Relaxed structures: Pd(001) on Ga2O3(0001) (corundum structure)

The metal film is strained to fit the substrate, and the learned potential PET-MAD placed it. DFT then relaxed the substrate's upper half and the film's two nearest planes, with the rest of the film rigid.

The substrate's slab alone (40 Ga and 60 O atoms), relaxed in r2SCAN+rVV10:
100
Lattice="0 8.6161 0 -12.4362 4.308 0 0 0 26.3992" pbc="T T F"
Ga -4.977 2.869 5.5
Ga -0.002 2.869 5.5
Ga -7.464 7.177 5.5
Ga -2.49 7.177 5.5
Ga -9.951 11.486 5.5
O -0.939 1.371 5.609
O -3.21 2.808 5.609
O -10.78 4.431 5.609
O -5.806 4.431 5.609
O -0.831 4.431 5.609
O -8.401 5.679 5.609
O -3.426 5.679 5.609
O -10.672 7.115 5.609
O -5.697 7.115 5.609
O -0.723 7.115 5.609
O -8.293 8.739 5.609
O -3.319 8.739 5.609
O -10.888 9.987 5.609
O -5.914 9.987 5.609
O -8.185 11.424 5.609
Ga -7.463 4.306 6.499
Ga -2.489 4.306 6.499
Ga -9.951 8.614 6.499
Ga -4.976 8.614 6.499
Ga -0.002 8.614 6.499
Ga -2.489 1.434 6.855
Ga -9.951 5.742 6.855
Ga -4.976 5.742 6.855
Ga -0.002 5.742 6.855
Ga -7.463 10.05 6.855
O -6.695 2.973 7.846
O -1.72 2.973 7.846
O -9.001 4.309 7.846
O -4.027 4.309 7.846
O -11.666 5.638 7.846
O -6.692 5.638 7.846
O -1.717 5.638 7.846
O -9.182 7.281 7.846
O -4.208 7.281 7.846
O -11.489 8.617 7.846
O -6.514 8.617 7.846
O -1.54 8.617 7.846
O -9.179 9.946 7.846
O -4.205 9.946 7.846
O -11.669 11.589 7.846
Ga -4.974 2.872 8.686
Ga 0 2.872 8.686
Ga -7.462 7.18 8.686
Ga -2.487 7.18 8.686
Ga -9.949 11.488 8.686
Ga 0 0 9.24
Ga -7.462 4.308 9.24
Ga -2.487 4.308 9.24
Ga -9.949 8.616 9.24
Ga -4.974 8.616 9.24
O -0.769 1.537 10.102
O -3.435 2.873 10.102
O -10.72 4.205 10.102
O -5.746 4.205 10.102
O -0.771 4.205 10.102
O -8.231 5.845 10.102
O -3.256 5.845 10.102
O -10.896 7.181 10.102
O -5.922 7.181 10.102
O -0.947 7.181 10.102
O -8.233 8.513 10.102
O -3.259 8.513 10.102
O -10.718 10.153 10.102
O -5.744 10.153 10.102
O -8.409 11.489 10.102
Ga -2.487 1.436 11.093
Ga -9.949 5.744 11.093
Ga -4.975 5.744 11.093
Ga 0 5.744 11.093
Ga -7.462 10.052 11.093
Ga -4.975 2.872 11.454
Ga 0 2.872 11.454
Ga -7.462 7.18 11.454
Ga -2.488 7.179 11.454
Ga -9.949 11.488 11.454
O -4.037 1.498 12.338
O -6.633 2.745 12.338
O -1.659 2.745 12.338
O -9.229 4.371 12.338
O -4.255 4.371 12.338
O -11.498 5.806 12.338
O -6.524 5.806 12.338
O -1.549 5.806 12.338
O -9.121 7.053 12.338
O -4.146 7.053 12.338
O -11.716 8.679 12.338
O -6.742 8.679 12.338
O -1.768 8.679 12.338
O -9.011 10.114 12.338
O -11.608 11.362 12.338
Ga -0.001 -0.001 12.436
Ga -7.462 4.307 12.436
Ga -2.488 4.307 12.436
Ga -9.95 8.616 12.436
Ga -4.975 8.616 12.436

The strained film alone (60 Pd atoms), relaxed in r2SCAN+rVV10:
60
Lattice="0 8.6161 0 -12.4362 4.308 0 0 0 26.3992" pbc="T T F"
Pd -4.674 1.872 14.594
Pd -2.186 2.733 14.594
Pd -7.99 3.595 14.594
Pd -5.503 4.457 14.594
Pd -11.306 5.318 14.594
Pd -3.015 5.318 14.594
Pd -8.819 6.18 14.594
Pd -0.528 6.18 14.594
Pd -6.332 7.041 14.594
Pd -12.135 7.903 14.594
Pd -3.845 7.903 14.594
Pd -9.648 8.765 14.594
Pd -1.357 8.765 14.594
Pd -7.161 9.626 14.594
Pd -10.477 11.349 14.594
Pd -0.528 1.872 16.606
Pd -6.331 2.734 16.606
Pd -3.844 3.596 16.606
Pd -9.648 4.457 16.606
Pd -1.357 4.457 16.606
Pd -7.16 5.319 16.606
Pd -4.673 6.18 16.606
Pd -10.477 7.042 16.606
Pd -2.186 7.042 16.606
Pd -7.989 7.904 16.606
Pd -5.502 8.765 16.606
Pd -11.306 9.627 16.606
Pd -3.015 9.627 16.606
Pd -8.819 10.488 16.606
Pd -12.135 12.212 16.606
Pd -4.672 1.874 18.631
Pd -2.184 2.735 18.631
Pd -7.988 3.597 18.631
Pd -5.501 4.459 18.631
Pd -11.304 5.32 18.631
Pd -3.014 5.32 18.631
Pd -8.817 6.182 18.631
Pd -0.526 6.182 18.631
Pd -6.33 7.044 18.631
Pd -12.133 7.905 18.631
Pd -3.843 7.905 18.631
Pd -9.646 8.767 18.631
Pd -1.355 8.767 18.631
Pd -7.159 9.628 18.631
Pd -10.475 11.351 18.631
Pd -0.526 1.874 20.577
Pd -6.33 2.735 20.577
Pd -3.843 3.597 20.577
Pd -9.646 4.459 20.577
Pd -1.355 4.459 20.577
Pd -7.159 5.32 20.577
Pd -4.672 6.182 20.577
Pd -10.475 7.043 20.577
Pd -2.184 7.043 20.577
Pd -7.988 7.905 20.577
Pd -5.501 8.767 20.577
Pd -11.304 9.628 20.577
Pd -3.014 9.628 20.577
Pd -8.817 10.49 20.577
Pd -12.133 12.213 20.577
